Relaxed structures: In0.625Ga0.375As0.5625P0.4375/In0.5Al0.5As0.375P0.625 on InP(001)

Each layer is strained to the substrate's lattice, and an alloy is one quasirandom cell.

Bulk In0.5Al0.5As0.375P0.625, strained in its (001) plane (8 Al, 6 As, 8 In and 10 P atoms), relaxed in r2SCAN+rVV10:
32
Lattice="8.3226 0 0 0 8.3226 0 0 0 11.1603" pbc="T T T"
In 0.089 4.203 0.686
Al 4.081 4.241 0.658
In 4.133 8.241 0.698
In 0.03 8.274 0.732
As 6.133 4.17 2.008
P 2.206 4.292 2.131
P 6.235 8.316 2.132
P 2.09 8.211 2.247
In 2.121 2.127 3.546
In 6.201 2.074 3.578
Al 2.113 6.212 3.556
In 6.208 6.249 3.591
P 0.115 6.133 4.878
P 0.005 2.186 4.988
P 4.038 6.246 4.989
P 4.151 2.079 5.1
Al 4.166 4.193 6.275
Al 8.314 4.199 6.271
In 0.081 8.284 6.295
Al 4.086 8.295 6.285
P 6.232 4.281 7.522
As 2.086 4.163 7.637
As 6.129 8.212 7.634
P 2.207 8.312 7.744
Al 2.12 2.058 8.977
In 6.202 2.156 8.98
Al 6.162 6.168 8.996
Al 2.156 6.253 9.001
As 0.001 6.251 10.232
As 0.112 2.063 10.36
P 4.151 6.136 10.354
As 4.041 2.175 10.482

A superlattice of the two layers (10 Al, 19 As, 9 Ga, 29 In and 29 P atoms), relaxed in r2SCAN:
96
Lattice="8.3226 0 0 0 8.3226 0 0 0 34.0861" pbc="T T T"
In 8.302 8.318 0.74
In 4.202 8.313 0.833
In 0.004 4.152 0.861
In 4.169 4.155 0.924
As 2.058 0.082 2.296
P 6.283 8.304 2.301
P 2.061 4.062 2.371
P 6.273 4.176 2.397
Ga 6.298 2.038 3.604
Ga 6.302 6.284 3.639
Ga 2.024 2.086 3.685
In 2.032 6.223 3.738
As 4.185 2.002 4.956
P 8.296 1.998 4.959
As 4.3 6.322 5.066
P 8.185 6.327 5.083
Ga 4.206 0.031 6.43
Ga 8.272 0.037 6.353
In 8.233 4.123 6.416
In 4.251 4.129 6.495
As 2.058 8.317 7.699
As 6.261 0.1 7.832
As 2.057 4.182 7.891
P 6.268 4.067 8.014
In 2.073 2.034 9.348
Ga 6.256 2.093 9.302
In 6.283 6.242 9.359
In 2.026 6.304 9.4
As 4.29 2.072 10.763
As 8.198 2.06 10.777
As 4.171 6.25 10.9
P 8.299 6.257 10.909
In 8.277 4.155 12.349
In 4.268 0.047 12.405
In 8.219 0.001 12.38
In 4.207 4.114 12.409
As 2.076 0.125 13.814
P 2.058 4.048 13.787
P 6.266 4.162 13.935
P 6.248 0.007 14.003
Ga 2.031 2.141 15.2
Ga 6.282 2.108 15.247
In 2.056 6.202 15.167
Ga 6.27 6.225 15.226
P 0.02 2.09 16.514
P 8.238 6.249 16.547
As 4.129 2.18 16.57
As 4.241 6.158 16.623
In 0.009 0.008 18.016
In 0.03 4.168 17.994
Al 4.115 4.165 18.031
In 4.141 0.016 18.08
As 6.137 4.135 19.398
P 2.175 4.262 19.424
P 6.255 0.023 19.486
P 2.057 8.235 19.559
Al 2.101 6.208 20.847
In 2.098 2.13 20.888
In 6.213 6.257 20.914
In 6.217 2.064 20.972
P 0.121 6.131 22.201
P 4.027 6.247 22.292
P 4.134 2.077 22.437
P 0.015 2.183 22.365
Al 4.159 4.199 23.596
Al 8.317 4.209 23.611
In 0.083 8.27 23.641
Al 4.077 8.289 23.607
P 6.226 4.284 24.846
As 2.089 4.168 24.969
As 6.12 8.208 24.961
P 2.213 8.308 25.077
Al 2.123 2.056 26.302
In 6.2 2.156 26.311
Al 6.157 6.163 26.321
Al 2.16 6.253 26.326
As 0.004 6.252 27.543
As 0.116 2.057 27.686
P 4.148 6.129 27.678
As 4.038 2.178 27.815
In 0.111 4.21 29.156
Al 4.069 4.247 29.153
In 4.137 8.233 29.174
In 0.034 8.261 29.216
As 6.149 4.185 30.455
P 2.2 4.296 30.645
P 6.235 8.294 30.607
P 2.101 8.19 30.726
In 2.124 2.1 32.022
In 6.215 2.088 31.998
Al 2.113 6.222 32.081
In 6.224 6.226 32.075
P 8.314 2.113 33.42
P 0.107 6.197 33.403
P 4.187 2.097 33.511
P 4.067 6.213 33.476
